Relaxed crystal structures

Na2HgPb (F-43m), relaxed in r2SCAN:
{"group": "F-43m", "cell": {"a": 7.365}, "sites": [["Pb", "4a", 0, 0, 0], ["Hg", "4c", 0.25, 0.25, 0.25], ["Na", "4b", 0.5, 0.5, 0.5], ["Na", "4d", 0.75, 0.75, 0.75]]}

Ba2HgPb (Fm-3m), relaxed in r2SCAN:
{"group": "Fm-3m", "cell": {"a": 8.492}, "sites": [["Pb", "4a", 0, 0, 0], ["Hg", "4b", 0.5, 0.5, 0.5], ["Ba", "8c", 0.25, 0.25, 0.25]]}

Cs2HgSn (Cmcm), relaxed in HSE06:
{"group": "Cmcm", "cell": {"a": 12.115, "b": 8.636, "c": 7.276}, "sites": [["Hg", "4a", 0, 0, 0], ["Sn", "4c", 0, 0.2431, 0.25], ["Cs", "8g", 0.167, 0.6569, 0.25]]}

Cs2HgSn (P3121), relaxed in r2SCAN:
{"group": "P3_121", "cell": {"a": 7.13, "c": 14.162}, "sites": [["Sn", "3a", 0.2246, 0, "1/3"], ["Hg", "3b", 0.9227, 0, "5/6"], ["Cs", "6c", 0.7929, 0.4108, 0.4378]]}

Cs2HgSn (P3121), relaxed in r2SCAN:
{"group": "P3_121", "cell": {"a": 7.525, "c": 12.243}, "sites": [["Sn", "3a", 0.2756, 0, "1/3"], ["Hg", "3b", 0.9093, 0, "5/6"], ["Cs", "6c", 0.8833, 0.349, 0.345]]}

Cs2HgSn (C2), relaxed in r2SCAN:
{"group": "C2", "cell": {"a": 14.538, "b": 6.869, "c": 12.184, "beta": 103.59}, "sites": [["Cs", "4c", 0.0182, 0, 0.8221], ["Cs", "4c", 0.1714, 0.1071, 0.5344], ["Cs", "4c", 0.1968, 0.5113, 0.8404], ["Hg", "2a", 0, 0.4997, 0], ["Hg", "4c", 0.0701, 0.5053, 0.3289], ["Sn", "2b", 0, 0.6552, 0.5], ["Sn", "4c", 0.1676, 0.5022, 0.1609]]}

Cs2HgSn (P-62m), relaxed in r2SCAN:
{"group": "P-62m", "cell": {"a": 10.469, "c": 6.417}, "sites": [["Sn", "3f", 0.3049, 0, 0], ["Hg", "3f", 0.8019, 0, 0], ["Cs", "3g", 0.5896, 0, 0.5], ["Cs", "2c", "1/3", "2/3", 0], ["Cs", "1b", 0, 0, 0.5]]}

Cs2HgSn (Cmcm), relaxed in r2SCAN:
{"group": "Cmcm", "cell": {"a": 6.835, "b": 14.603, "c": 7.635}, "sites": [["Hg", "4a", 0, 0, 0], ["Sn", "4c", 0, 0.1351, 0.25], ["Cs", "4c", 0, 0.7707, 0.25], ["Cs", "4c", 0, 0.4327, 0.25]]}

Cs2HgSn (P-4m2), relaxed in r2SCAN:
{"group": "P-4m2", "cell": {"a": 10.192, "c": 7.873}, "sites": [["Sn", "4j", 0.1486, 0, 0.1273], ["Hg", "4i", 0.3572, 0.3572, 0.5], ["Cs", "4j", 0.2826, 0, 0.6047], ["Cs", "4k", 0.2087, 0.5, 0.9067]]}

Cs2HgSn (P1), relaxed in r2SCAN:
{"group": "P1", "cell": {"a": 7.101, "b": 7.72, "c": 11.653, "alpha": 102.8, "beta": 93.55, "gamma": 109.8}, "sites": [["Cs", "1a", 0, 0, 0], ["Cs", "1a", 0.0405, 0.8145, 0.3266], ["Cs", "1a", 0.1422, 0.2727, 0.6615], ["Cs", "1a", 0.3788, 0.4871, 0.3226], ["Cs", "1a", 0.6432, 0.3177, 0.9798], ["Cs", "1a", 0.8062, 0.6057, 0.6439], ["Hg", "1a", 0.4186, 0.7633, 0.8391], ["Hg", "1a", 0.5111, 0.9135, 0.1631], ["Hg", "1a", 0.6329, 0.0508, 0.4869], ["Sn", "1a", 0.2424, 0.5844, 0.0059], ["Sn", "1a", 0.3964, 0.8953, 0.6415], ["Sn", "1a", 0.7953, 0.2329, 0.3179]]}
